Relaxed point defects in Tm2TiO5 (Pnma)

Each is one defect in a periodic cell, named by the atoms that it adds and removes. Nearby atoms may have rearranged, and its site needn't be the most stable one. Unless it was free, the lattice is the bulk crystal's, which may come from another functional.

Ti in place of one O atom (O59Ti13Tm24, charge +1, atomic moments summing to 0.9 μB), loosely relaxed in HSE06:
96
Lattice="10.1788 0 0 0 10.8595 0 0 0 11.119" pbc="T T T"
O 2.28 0.897 0.49
O 2.264 4.551 0.499
O 2.264 8.127 0.503
Tm 3.683 2.711 0.608
Tm 3.684 6.336 0.638
Tm 3.685 9.958 0.608
O 5.045 0.903 1.104
O 7.837 0.904 1.197
O 4.994 4.503 1.201
O 4.997 8.168 1.205
Ti 8.434 2.745 1.261
O 7.709 4.534 1.278
Ti 8.392 6.329 1.309
O 7.715 8.129 1.282
Ti 8.432 9.923 1.266
O 10.152 2.749 1.64
O 10.151 9.919 1.647
O 10.113 6.334 1.719
Tm 1.131 0.904 2.421
O 2.449 2.664 2.483
Tm 1.169 4.534 2.486
Tm 1.169 8.142 2.492
O 2.463 10.008 2.514
O 2.481 6.341 2.561
Tm 6.369 0.912 2.886
O 7.633 2.717 2.978
O 7.531 6.326 3.012
O 7.619 9.952 2.98
Tm 6.257 4.493 3.077
Tm 6.277 8.151 3.066
O 5.114 2.477 3.907
O 5.01 6.335 3.863
O 5.089 10.215 3.917
Ti 3.255 2.729 4.163
Ti 3.306 9.936 4.177
O 2.553 4.539 4.327
Ti 3.286 6.336 4.269
O 2.553 8.148 4.334
O 10.091 0.898 4.386
O 10.038 4.528 4.386
O 10.036 8.139 4.388
Tm 8.778 2.734 4.914
Tm 8.727 6.328 4.911
Tm 8.785 9.932 4.909
O 7.141 0.916 5.051
O 7.321 4.497 5.06
O 7.319 8.166 5.055
Ti 4.748 0.981 5.32
O 3.077 2.418 6.044
O 3.073 10.251 6.028
O 2.772 6.337 6.09
Tm 1.362 0.905 6.203
Tm 1.306 4.576 6.193
Tm 1.299 8.094 6.198
O 0.127 2.723 6.711
O 0.026 6.333 6.709
O 0.124 9.944 6.716
O 7.468 6.331 6.83
O 7.584 9.963 6.843
Ti 6.898 0.896 6.931
O 7.583 2.7 6.852
Ti 6.816 4.512 6.882
Ti 6.816 8.149 6.878
O 5.101 4.512 7.293
O 5.101 8.159 7.287
O 5.139 0.923 7.412
Tm 3.862 6.336 8.045
Tm 3.85 2.721 8.118
O 2.539 4.508 8.079
O 2.541 8.167 8.075
Tm 3.853 9.95 8.11
O 2.546 0.903 8.153
O 7.71 0.899 8.617
Tm 8.982 2.727 8.642
O 7.646 4.525 8.571
Tm 8.923 6.333 8.64
O 7.644 8.143 8.569
Tm 8.984 9.937 8.644
O 10.175 0.901 9.429
O 0.001 4.546 9.41
O 0.004 8.124 9.407
Ti 1.714 0.902 9.821
Ti 1.723 4.539 9.807
O 2.414 6.338 9.808
Ti 1.726 8.134 9.807
O 2.372 2.731 9.855
O 2.381 9.937 9.85
O 5.126 2.728 9.957
O 5.118 6.335 9.968
O 5.126 9.941 9.95
Tm 6.455 0.904 10.462
Tm 6.429 4.528 10.493
Tm 6.432 8.14 10.493
O 7.864 2.746 10.589
O 7.866 6.333 10.613
O 7.865 9.917 10.594

Ti in place of one O atom (O59Ti13Tm24), loosely relaxed in HSE06:
96
Lattice="10.1788 0 0 0 10.8595 0 0 0 11.119" pbc="T T T"
O 2.289 0.905 0.465
O 2.273 4.548 0.483
O 2.273 8.124 0.483
Tm 3.685 2.706 0.596
Tm 3.686 6.335 0.635
Tm 3.685 9.964 0.597
O 5.048 0.904 1.135
O 5.005 4.495 1.201
O 5.005 8.174 1.201
O 7.814 0.905 1.252
Ti 8.424 2.731 1.296
O 7.719 4.536 1.28
Ti 8.399 6.335 1.308
O 7.719 8.135 1.28
Ti 8.424 9.939 1.296
O 10.141 2.748 1.669
O 10.122 6.334 1.702
O 10.141 9.923 1.67
Tm 1.17 0.906 2.454
O 2.464 2.683 2.453
Tm 1.184 4.538 2.482
O 2.496 6.335 2.531
Tm 1.185 8.133 2.482
O 2.464 9.991 2.453
Tm 6.343 0.906 3.026
O 7.615 2.732 3.004
O 7.552 6.334 3.015
O 7.614 9.938 3.004
Tm 6.276 4.516 3.089
Tm 6.277 8.153 3.088
O 5.033 6.332 3.859
O 5.114 2.456 4.013
O 5.112 10.218 4.014
Ti 3.277 2.739 4.138
Ti 3.275 9.934 4.138
O 2.555 4.573 4.312
Ti 3.294 6.335 4.266
O 2.557 8.099 4.313
O 10.148 0.904 4.383
O 10.067 4.542 4.376
O 10.068 8.13 4.377
Tm 8.803 2.734 4.923
Tm 8.776 6.335 4.92
Tm 8.803 9.936 4.922
O 7.471 0.905 5.082
O 7.346 4.52 5.062
O 7.345 8.151 5.062
Ti 4.247 0.905 5.31
O 2.912 2.487 6.059
O 2.805 6.334 6.1
O 2.912 10.184 6.059
Tm 1.294 0.905 6.22
Tm 1.359 4.54 6.179
Tm 1.358 8.13 6.179
O 0.062 2.745 6.725
O 0.057 6.334 6.711
O 0.063 9.925 6.725
O 7.502 6.335 6.839
Ti 6.913 0.905 6.876
O 7.532 2.726 6.85
Ti 6.82 4.527 6.876
Ti 6.82 8.144 6.876
O 7.534 9.944 6.85
O 5.145 0.903 7.228
O 5.1 4.528 7.278
O 5.1 8.145 7.278
Tm 3.862 6.335 8.045
Tm 3.854 2.73 8.076
O 2.556 4.51 8.086
O 2.556 8.16 8.085
Tm 3.855 9.94 8.076
O 2.593 0.905 8.158
O 7.676 0.905 8.583
Tm 8.965 2.731 8.638
O 7.644 4.531 8.577
Tm 8.946 6.336 8.63
O 7.644 8.139 8.577
Tm 8.965 9.939 8.638
O 0 0.904 9.384
O 0 4.54 9.413
O 0 8.133 9.412
Ti 1.722 0.905 9.803
O 2.381 2.73 9.835
Ti 1.725 4.534 9.8
O 2.41 6.335 9.805
Ti 1.725 8.137 9.8
O 2.383 9.939 9.835
O 5.135 2.714 9.936
O 5.135 9.958 9.937
O 5.128 6.334 9.971
Tm 6.466 0.905 10.501
Tm 6.442 4.527 10.498
Tm 6.442 8.144 10.498
O 7.868 2.73 10.606
O 7.872 6.335 10.613
O 7.868 9.941 10.606

Ti in place of one O atom (O59Ti13Tm24, charge -2), loosely relaxed in HSE06:
96
Lattice="10.1788 0 0 0 10.8595 0 0 0 11.119" pbc="T T T"
O 2.389 0.896 0.326
O 2.313 4.493 0.53
O 2.303 8.16 0.525
Tm 3.73 2.714 0.678
Tm 3.718 6.33 0.665
Tm 3.722 9.936 0.681
O 4.87 0.893 1.168
O 5.018 4.518 1.188
O 5.031 8.141 1.192
O 7.327 0.898 1.255
Ti 8.319 2.552 1.27
O 7.705 4.557 1.283
Ti 8.435 6.332 1.337
O 7.735 8.122 1.287
Ti 8.351 10.127 1.28
Tm 0.612 0.977 1.377
O 10.116 2.982 1.515
O 10.157 9.795 1.557
O 10.162 6.335 1.762
Tm 1.187 4.502 2.511
O 2.523 6.336 2.53
Tm 1.197 8.176 2.516
O 2.399 2.547 2.622
O 2.482 10.048 2.631
O 7.675 2.671 3.049
O 7.688 9.993 3.047
Tm 6.177 0.9 3.14
Tm 6.34 4.496 3.069
O 7.64 6.33 3.064
Tm 6.353 8.166 3.07
Ti 1.827 0.848 3.551
O 5.143 2.735 3.809
O 5.065 6.327 3.839
O 5.181 9.917 3.847
Ti 3.334 6.325 4.24
Ti 3.393 2.692 4.34
O 2.614 4.536 4.277
O 2.615 8.109 4.299
O 0.061 0.889 4.353
O 10.111 4.52 4.429
O 10.114 8.142 4.426
Ti 3.429 9.939 4.366
Tm 8.82 2.724 4.94
Tm 8.829 6.33 4.946
Tm 8.824 9.936 4.942
O 7.449 0.902 5.098
O 7.407 4.51 5.083
O 7.413 8.148 5.083
O 2.831 6.318 6.087
O 2.87 2.716 6.156
Tm 1.415 4.514 6.188
Tm 1.417 8.139 6.193
O 2.874 9.935 6.172
Tm 1.448 0.896 6.294
O 0.087 6.327 6.749
O 0.081 2.703 6.773
O 0.082 9.952 6.777
Ti 6.898 0.899 6.894
O 7.532 2.722 6.872
Ti 6.865 4.525 6.885
O 7.541 6.329 6.853
Ti 6.866 8.134 6.883
O 7.533 9.937 6.869
O 5.142 4.538 7.282
O 5.143 8.118 7.278
O 5.194 0.896 7.351
O 2.739 0.898 8.087
Tm 3.931 2.76 8.075
O 2.597 4.549 8.138
Tm 3.892 6.326 8.078
O 2.6 8.101 8.138
Tm 3.937 9.892 8.08
O 7.743 0.898 8.572
O 7.688 4.527 8.584
Tm 8.99 6.33 8.646
O 7.688 8.135 8.584
Tm 8.979 2.728 8.667
Tm 8.981 9.932 8.666
O 0.035 4.531 9.428
O 0.035 8.129 9.429
O 0.067 0.898 9.557
Ti 1.839 0.89 9.673
O 2.405 2.727 9.8
Ti 1.755 4.521 9.84
Ti 1.756 8.128 9.838
O 2.416 9.922 9.796
O 2.428 6.324 9.89
O 5.113 2.739 9.986
O 5.154 6.331 9.971
O 5.128 9.915 9.985
Tm 6.367 0.897 10.435
Tm 6.492 4.54 10.539
Tm 6.501 8.127 10.545
O 7.803 2.69 10.572
O 7.912 6.333 10.606
O 7.825 9.975 10.583

Ti in place of one O atom (O59Ti13Tm24, charge -1, atomic moments summing to 2.7 μB), loosely relaxed in HSE06:
96
Lattice="10.1788 0 0 0 10.8595 0 0 0 11.119" pbc="T T T"
O 2.284 0.9 0.481
O 2.266 4.549 0.494
O 2.268 8.13 0.495
Tm 3.689 2.712 0.605
Tm 3.679 6.336 0.625
Tm 3.691 9.96 0.604
O 5.035 0.905 1.139
O 7.813 0.903 1.224
O 4.98 4.51 1.212
O 4.986 8.16 1.212
Ti 8.42 2.749 1.268
O 7.683 4.484 1.251
Ti 8.489 6.326 1.281
O 7.696 8.172 1.251
Ti 8.417 9.917 1.272
O 10.147 2.757 1.673
O 10.145 9.914 1.679
O 0.062 6.335 1.781
Tm 1.16 0.905 2.428
O 2.483 2.671 2.481
Tm 1.183 4.558 2.491
Tm 1.185 8.12 2.495
O 2.49 10.003 2.498
O 2.555 6.343 2.563
Tm 6.372 0.915 2.981
O 7.626 2.73 2.986
O 7.534 6.321 3.031
Tm 6.323 8.115 3.045
O 7.607 9.934 2.984
Tm 6.301 4.52 3.062
O 5.04 6.334 3.911
O 5.139 2.427 4.044
O 5.102 10.253 4.024
Ti 3.263 2.75 4.163
Ti 3.303 9.944 4.173
O 2.565 4.558 4.342
Ti 3.312 6.341 4.286
O 2.571 8.14 4.345
O 0.035 0.89 4.361
O 10.077 4.546 4.391
O 10.08 8.126 4.392
Tm 8.812 2.731 4.896
Tm 8.739 6.331 4.884
Tm 8.811 9.936 4.894
O 7.537 0.9 4.97
O 7.353 4.511 5.045
O 7.348 8.152 5.04
Ti 4.498 0.939 5.427
O 3.012 2.447 6.065
O 2.771 6.339 6.108
O 3.004 10.22 6.055
Tm 1.34 0.911 6.196
Tm 1.318 4.567 6.2
Tm 1.317 8.104 6.203
O 0.098 2.722 6.707
O 0.038 6.333 6.708
O 0.099 9.95 6.708
Ti 6.893 0.9 6.754
O 7.544 2.719 6.793
O 7.468 6.332 6.823
O 7.544 9.941 6.794
Ti 6.805 4.511 6.854
Ti 6.805 8.152 6.852
O 5.084 4.519 7.276
O 5.084 8.155 7.273
O 5.08 0.928 7.446
Tm 3.858 2.707 8.132
O 2.534 4.506 8.091
Tm 3.843 6.337 8.056
O 2.538 8.172 8.089
Tm 3.865 9.969 8.123
O 2.525 0.904 8.161
O 7.627 4.503 8.545
O 7.626 8.16 8.547
O 7.634 0.9 8.595
Tm 8.916 2.69 8.615
Tm 8.89 6.333 8.645
Tm 8.917 9.973 8.616
O 10.15 0.901 9.415
O 10.155 4.534 9.407
O 10.158 8.138 9.405
Ti 1.693 0.904 9.817
Ti 1.698 4.532 9.804
O 2.369 6.339 9.807
Ti 1.701 8.143 9.804
O 2.357 2.727 9.858
O 2.366 9.944 9.853
O 5.113 2.738 9.973
O 5.078 6.334 9.958
O 5.114 9.932 9.967
Tm 6.465 0.904 10.455
Tm 6.452 4.544 10.505
O 7.794 6.33 10.529
Tm 6.456 8.121 10.505
O 7.86 2.725 10.575
O 7.859 9.94 10.58

One Ti vacancy (O60Ti11Tm24, charge -4), loosely relaxed in r2SCAN:
95
Lattice="10.1788 0 0 0 10.8595 0 0 0 11.119" pbc="T T T"
Tm 3.586 2.639 0.582
O 2.256 4.573 0.56
Tm 3.707 6.334 0.629
O 2.256 8.096 0.56
Tm 3.585 10.03 0.582
O 2.397 0.905 0.721
O 5.095 0.905 1.206
O 5.049 4.557 1.182
O 5.049 8.112 1.182
O 7.802 0.905 1.301
Ti 8.462 2.711 1.313
O 7.772 4.521 1.271
Ti 8.444 6.334 1.294
O 7.773 8.148 1.271
Ti 8.462 9.958 1.313
O 10.175 6.334 1.682
O 0 2.723 1.758
O 0 9.946 1.758
Tm 1.307 0.905 2.497
Tm 1.234 4.542 2.514
Tm 1.234 8.126 2.513
O 2.513 2.784 2.603
O 2.546 6.334 2.566
O 2.513 9.884 2.603
O 7.591 2.718 3.003
O 7.604 6.334 2.998
O 7.591 9.951 3.003
Tm 6.278 0.905 3.086
Tm 6.292 4.521 3.053
Tm 6.292 8.148 3.053
O 5.106 2.755 3.911
O 5.114 6.334 3.876
O 5.106 9.913 3.911
O 2.853 0.905 4.193
Ti 3.352 2.706 4.306
O 2.671 4.552 4.31
O 10.097 4.572 4.333
Ti 3.371 6.334 4.277
O 2.671 8.116 4.31
O 10.097 8.096 4.332
Ti 3.352 9.962 4.306
O 10.13 0.905 4.477
Tm 8.823 2.711 4.914
Tm 8.788 6.334 4.925
Tm 8.823 9.957 4.914
O 7.396 0.905 5.035
O 7.377 4.527 5.039
O 7.377 8.142 5.039
O 2.726 2.711 6.071
O 2.841 6.334 6.074
O 2.727 9.956 6.071
Tm 1.384 4.544 6.179
Tm 1.384 8.125 6.179
Tm 1.171 0.902 6.672
O 10.177 2.927 6.66
O 0.045 6.334 6.709
O 10.176 9.741 6.659
O 7.518 2.71 6.822
O 7.509 6.334 6.818
O 7.518 9.959 6.822
Ti 6.821 0.905 6.872
Ti 6.821 4.514 6.866
Ti 6.821 8.154 6.866
O 5.1 0.905 7.179
O 5.089 4.532 7.236
O 5.089 8.137 7.236
O 2.707 0.905 8.064
Tm 3.782 2.661 8.116
O 2.537 4.572 8.059
Tm 3.868 6.334 8.065
O 2.537 8.097 8.059
Tm 3.781 10.008 8.116
O 10.141 0.907 8.472
O 7.523 0.905 8.615
Tm 9.013 2.673 8.588
O 7.611 4.543 8.577
Tm 8.97 6.334 8.616
O 7.611 8.126 8.576
Tm 9.015 9.998 8.588
O 10.166 4.527 9.391
O 10.166 8.141 9.39
Ti 1.753 4.505 9.821
Ti 1.753 8.164 9.821
O 2.483 2.859 9.859
O 2.51 6.335 9.858
O 5.199 6.335 9.943
O 2.484 9.81 9.859
O 5.197 2.7 9.972
O 5.197 9.969 9.972
Tm 6.454 0.905 10.52
Tm 6.461 4.504 10.493
Tm 6.462 8.166 10.493
O 7.958 2.702 10.616
O 7.904 6.335 10.611
O 7.958 9.968 10.616

One Ti vacancy (O60Ti11Tm24, charge -2, atomic moments summing to 1.7 μB), loosely relaxed in r2SCAN:
95
Lattice="10.1788 0 0 0 10.8595 0 0 0 11.119" pbc="T T T"
Tm 3.683 2.735 0.582
O 2.284 4.561 0.557
Tm 3.718 6.334 0.631
O 2.285 8.107 0.557
Tm 3.683 9.934 0.58
O 2.39 0.905 0.655
O 5.01 0.905 1.192
O 5.049 4.535 1.169
O 5.048 8.133 1.169
O 7.737 0.905 1.281
Ti 8.45 2.705 1.302
O 7.78 4.518 1.269
Ti 8.456 6.335 1.3
O 7.78 8.151 1.269
Ti 8.45 9.964 1.302
O 0.007 6.335 1.691
O 10.173 2.687 1.751
O 10.173 9.981 1.752
Tm 1.229 4.523 2.505
Tm 1.229 8.146 2.505
Tm 1.194 0.905 2.603
O 2.517 2.711 2.576
O 2.531 6.334 2.57
O 2.519 9.959 2.573
O 7.578 2.712 2.996
O 7.599 6.334 2.996
O 7.577 9.957 2.996
Tm 6.26 0.905 3.076
Tm 6.289 4.522 3.055
Tm 6.289 8.147 3.055
O 5.079 2.725 3.899
O 5.097 6.334 3.859
O 5.08 9.943 3.9
O 2.706 0.905 4.284
Ti 3.336 2.69 4.31
O 2.672 4.523 4.301
O 10.095 4.559 4.327
Ti 3.361 6.335 4.269
O 2.672 8.147 4.299
O 10.095 8.109 4.328
Ti 3.337 9.979 4.309
O 10.083 0.905 4.448
Tm 8.771 2.733 4.912
Tm 8.793 6.334 4.919
Tm 8.771 9.936 4.912
O 7.361 4.529 5.043
O 7.361 8.14 5.043
O 7.344 0.905 5.051
O 2.751 2.694 6.112
O 2.83 6.335 6.068
O 2.752 9.974 6.111
Tm 1.373 4.539 6.174
Tm 1.373 8.13 6.174
Tm 1.145 0.905 6.529
O 10.167 2.897 6.631
O 10.167 9.773 6.63
O 0.055 6.335 6.707
O 7.489 2.706 6.832
O 7.509 6.334 6.823
O 7.488 9.963 6.831
Ti 6.791 0.904 6.884
Ti 6.823 4.52 6.876
Ti 6.823 8.148 6.876
O 5.059 0.905 7.298
O 5.092 4.53 7.283
O 5.093 8.138 7.283
O 2.639 0.904 8.088
Tm 3.828 2.733 8.136
O 2.541 4.563 8.077
Tm 3.871 6.334 8.072
O 2.54 8.104 8.077
Tm 3.828 9.935 8.135
O 0.105 0.905 8.481
O 7.605 0.905 8.596
Tm 9.041 2.674 8.575
O 7.656 4.535 8.568
Tm 8.995 6.334 8.61
O 7.656 8.134 8.568
Tm 9.041 9.994 8.575
O 0.007 4.51 9.393
O 0.007 8.16 9.393
Ti 1.757 4.497 9.828
Ti 1.757 8.171 9.827
O 2.513 2.819 9.875
O 2.492 6.334 9.864
O 5.198 6.335 9.948
O 2.513 9.848 9.874
O 5.218 2.728 9.97
O 5.218 9.941 9.969
Tm 6.466 0.904 10.489
Tm 6.503 4.525 10.48
Tm 6.503 8.144 10.48
O 7.971 2.694 10.601
O 7.929 6.335 10.606
O 7.971 9.976 10.601

One Ti vacancy (O60Ti11Tm24, atomic moments summing to 1.7 μB), loosely relaxed in r2SCAN:
95
Lattice="10.1788 0 0 0 10.8595 0 0 0 11.119" pbc="T T T"
O 2.287 4.536 0.543
O 2.29 8.145 0.534
Tm 3.715 9.945 0.546
O 2.41 0.908 0.609
Tm 3.716 2.731 0.555
Tm 3.72 6.338 0.628
O 5.054 0.905 1.145
O 5.057 4.546 1.163
O 5.056 8.129 1.162
O 7.778 0.905 1.268
Ti 8.464 2.714 1.301
O 7.787 4.52 1.272
Ti 8.47 6.335 1.31
O 7.787 8.15 1.27
Ti 8.463 9.957 1.298
O 0.009 2.711 1.743
O 0.015 6.336 1.739
O 0.009 9.96 1.738
Tm 1.193 0.906 2.501
Tm 1.238 4.515 2.51
Tm 1.239 8.157 2.506
O 2.557 2.705 2.56
O 2.539 6.336 2.586
O 2.56 9.967 2.554
Tm 6.277 0.905 3.043
O 7.58 2.709 2.997
Tm 6.287 4.526 3.046
O 7.596 6.334 2.997
Tm 6.287 8.143 3.044
O 7.578 9.96 2.993
O 5.073 2.697 3.897
O 5.095 6.335 3.882
O 5.075 9.972 3.897
O 2.596 0.904 4.28
Ti 3.341 2.691 4.293
O 2.686 4.493 4.34
Ti 3.36 6.334 4.283
O 2.685 8.177 4.335
Ti 3.342 9.977 4.288
O 10.041 0.902 4.365
O 10.107 4.522 4.372
O 10.107 8.143 4.365
Tm 8.739 2.728 4.913
Tm 8.814 6.333 4.901
Tm 8.736 9.938 4.909
O 7.363 4.528 5.043
O 7.364 8.139 5.042
O 7.31 0.906 5.085
Tm 1.236 0.895 6.094
O 2.789 6.335 6.066
O 2.772 2.605 6.165
Tm 1.364 4.518 6.203
Tm 1.363 8.147 6.199
O 2.776 10.057 6.16
O 10.168 2.739 6.67
O 0.062 6.333 6.706
O 10.16 9.917 6.658
O 7.429 2.718 6.846
O 7.531 6.332 6.817
O 7.421 9.951 6.845
Ti 6.766 0.906 6.903
Ti 6.823 4.546 6.856
Ti 6.823 8.12 6.855
O 5.088 4.542 7.281
O 5.088 8.12 7.277
O 5.011 0.906 7.42
Tm 3.931 2.823 8.108
O 2.56 4.571 8.064
Tm 3.863 6.333 8.076
O 2.563 8.097 8.06
Tm 3.94 9.842 8.097
O 1.474 0.885 8.399
O 7.74 0.907 8.551
Tm 8.976 2.772 8.578
O 7.68 4.542 8.554
Tm 9.028 6.335 8.619
O 7.676 8.124 8.553
Tm 8.972 9.901 8.567
O 0.305 0.892 9.055
O 0.042 8.177 9.348
O 0.041 4.498 9.352
O 2.598 2.809 9.805
Ti 1.786 4.485 9.822
Ti 1.787 8.191 9.813
O 2.59 9.877 9.786
O 5.273 2.739 9.939
O 2.476 6.337 9.863
O 5.201 6.335 9.946
O 5.27 9.93 9.935
Tm 6.509 0.906 10.476
Tm 6.511 4.539 10.493
Tm 6.511 8.131 10.491
O 7.993 2.701 10.591
O 7.957 6.335 10.606
O 7.993 9.97 10.588

One Ti vacancy (O60Ti11Tm24, charge +2), loosely relaxed in r2SCAN:
95
Lattice="10.1788 0 0 0 10.8595 0 0 0 11.119" pbc="T T T"
O 2.268 1.155 0.262
O 2.36 4.351 0.428
O 2.316 8.159 0.5
Tm 3.743 9.953 0.514
Tm 3.749 6.374 0.628
Tm 3.922 2.75 0.777
O 5.037 8.156 1.145
O 5.051 0.888 1.154
O 5.082 4.571 1.196
O 7.783 0.911 1.254
Ti 8.445 2.727 1.285
O 7.797 4.54 1.265
Ti 8.481 6.351 1.296
O 7.785 8.159 1.259
Ti 8.471 9.959 1.288
O 10.176 2.724 1.709
O 0.044 6.323 1.685
O 0.026 9.964 1.709
Tm 1.159 0.922 2.494
O 2.542 2.682 2.55
Tm 1.22 4.5 2.506
Tm 1.259 8.162 2.475
O 2.577 10.034 2.485
O 2.556 6.299 2.55
O 7.601 2.717 2.989
O 7.632 6.355 2.995
O 7.607 9.96 2.991
Tm 6.315 0.895 3.054
Tm 6.335 4.552 3.066
Tm 6.299 8.154 3.051
O 5.058 2.697 3.804
O 5.093 6.332 3.875
O 5.076 9.989 3.9
O 2.583 0.907 4.295
Ti 3.341 2.681 4.279
O 2.684 4.473 4.323
Ti 3.362 6.314 4.274
O 2.71 8.167 4.307
Ti 3.342 9.989 4.264
O 10.099 0.913 4.364
O 10.155 4.519 4.375
O 10.144 8.142 4.359
Tm 8.761 2.731 4.907
Tm 8.854 6.351 4.895
Tm 8.779 9.922 4.9
O 7.414 4.537 5.036
O 7.386 8.146 5.03
O 7.373 0.91 5.068
Tm 1.241 0.902 6.12
O 2.801 6.267 6.092
O 2.803 2.612 6.169
Tm 1.353 4.488 6.193
Tm 1.389 8.142 6.194
O 2.792 10.055 6.156
O 10.172 2.739 6.673
O 0.1 6.313 6.723
O 0.038 9.939 6.668
O 7.385 2.73 6.843
Ti 6.85 4.575 6.832
O 7.573 6.35 6.797
Ti 6.841 8.118 6.845
O 7.468 9.944 6.827
Ti 6.814 0.873 6.873
O 5.083 4.571 7.194
O 5.105 8.056 7.284
O 5.051 0.857 7.367
Tm 4.151 2.803 7.935
Tm 3.869 6.303 8.08
O 2.583 8.069 8.068
Tm 3.985 9.802 8.063
O 2.615 4.276 8.317
O 7.734 0.914 8.542
O 7.632 4.574 8.547
O 7.674 8.145 8.546
Tm 8.942 2.779 8.576
Tm 9.01 6.372 8.61
Tm 9.009 9.927 8.579
O 0.153 0.982 9.045
O 1.525 1.266 8.974
O 0.032 8.214 9.348
O 10.158 4.549 9.397
O 2.612 9.91 9.742
Ti 1.776 8.278 9.792
O 5.057 2.756 9.948
Ti 1.699 4.654 9.863
O 5.144 6.339 9.946
O 2.365 6.351 9.857
O 5.272 9.938 9.923
O 1.94 1.99 10.249
Tm 6.519 0.882 10.464
Tm 6.51 4.573 10.489
Tm 6.519 8.15 10.48
O 7.876 2.726 10.577
O 7.922 6.345 10.599
O 7.97 9.979 10.583

One Ti vacancy (O60Ti11Tm24, charge +4, atomic moments summing to 1.8 μB), loosely relaxed in r2SCAN:
95
Lattice="10.1788 0 0 0 10.8595 0 0 0 11.119" pbc="T T T"
O 2.303 0.878 0.19
O 2.354 4.25 0.346
O 2.386 8.259 0.453
Tm 3.752 6.29 0.626
Tm 3.935 2.76 0.788
Tm 3.981 9.824 0.883
O 5.066 0.887 1.171
O 7.773 0.897 1.248
O 5.062 4.544 1.2
O 5.099 8.023 1.202
Ti 8.451 2.707 1.277
O 7.788 4.518 1.25
Ti 8.493 6.319 1.283
O 7.811 8.133 1.253
Ti 8.46 9.942 1.284
O 0.068 6.321 1.643
O 0.011 2.684 1.691
O 0.022 9.955 1.686
O 2.526 2.645 2.524
Tm 1.215 4.487 2.491
O 2.557 6.307 2.526
Tm 1.219 8.146 2.51
O 2.513 9.993 2.542
Tm 1.118 0.888 2.567
O 7.626 2.712 2.992
O 7.677 6.324 3.001
O 7.637 9.944 3
Tm 6.355 0.897 3.067
Tm 6.351 4.54 3.078
Tm 6.365 8.104 3.078
O 5.043 9.951 3.722
O 5.063 2.688 3.794
O 5.104 6.327 3.895
O 2.603 0.895 4.308
Ti 3.348 2.682 4.266
O 2.704 4.492 4.319
Ti 3.37 6.328 4.276
O 2.699 8.167 4.305
Ti 3.343 9.97 4.275
O 10.103 0.907 4.387
O 10.171 4.519 4.363
O 10.171 8.159 4.398
Tm 8.776 2.746 4.911
Tm 8.878 6.331 4.903
Tm 8.783 9.936 4.921
O 7.422 4.536 5.034
O 7.424 8.138 5.037
O 7.385 0.902 5.068
Tm 1.269 0.909 6.131
O 2.801 2.626 6.147
O 2.793 6.372 6.12
Tm 1.382 4.522 6.195
Tm 1.376 8.18 6.2
O 2.824 10.031 6.173
O 0.005 2.74 6.684
O 0.111 6.354 6.747
O 0.021 9.957 6.724
O 7.384 2.737 6.835
Ti 6.832 4.588 6.82
O 7.585 6.342 6.794
Ti 6.845 8.1 6.825
O 7.412 9.937 6.839
Ti 6.823 0.909 6.862
O 5.081 4.64 7.215
O 5.082 8.074 7.226
O 5.058 0.91 7.354
Tm 4.105 2.839 7.936
Tm 4.154 9.839 7.962
Tm 3.862 6.35 8.086
O 2.635 4.472 8.173
O 2.605 8.389 8.383
O 7.726 0.901 8.543
O 7.619 4.562 8.542
O 7.644 8.125 8.542
Tm 8.901 2.777 8.563
Tm 8.981 6.335 8.605
Tm 8.943 9.908 8.592
O 1.472 1.161 8.698
O 0.185 1.026 9.193
O 2.136 2.263 9.216
O 10.14 4.497 9.38
O 10.134 8.16 9.448
Ti 1.681 4.429 9.759
O 2.253 6.258 9.87
O 5.099 6.325 9.945
Ti 1.666 7.992 9.904
O 5.039 2.762 9.958
O 5.074 9.889 9.982
Tm 6.491 0.889 10.467
Tm 6.504 4.549 10.478
Tm 6.52 8.095 10.484
O 2.461 10.766 10.462
O 7.846 2.702 10.57
O 7.892 6.324 10.59
O 7.867 9.96 10.576
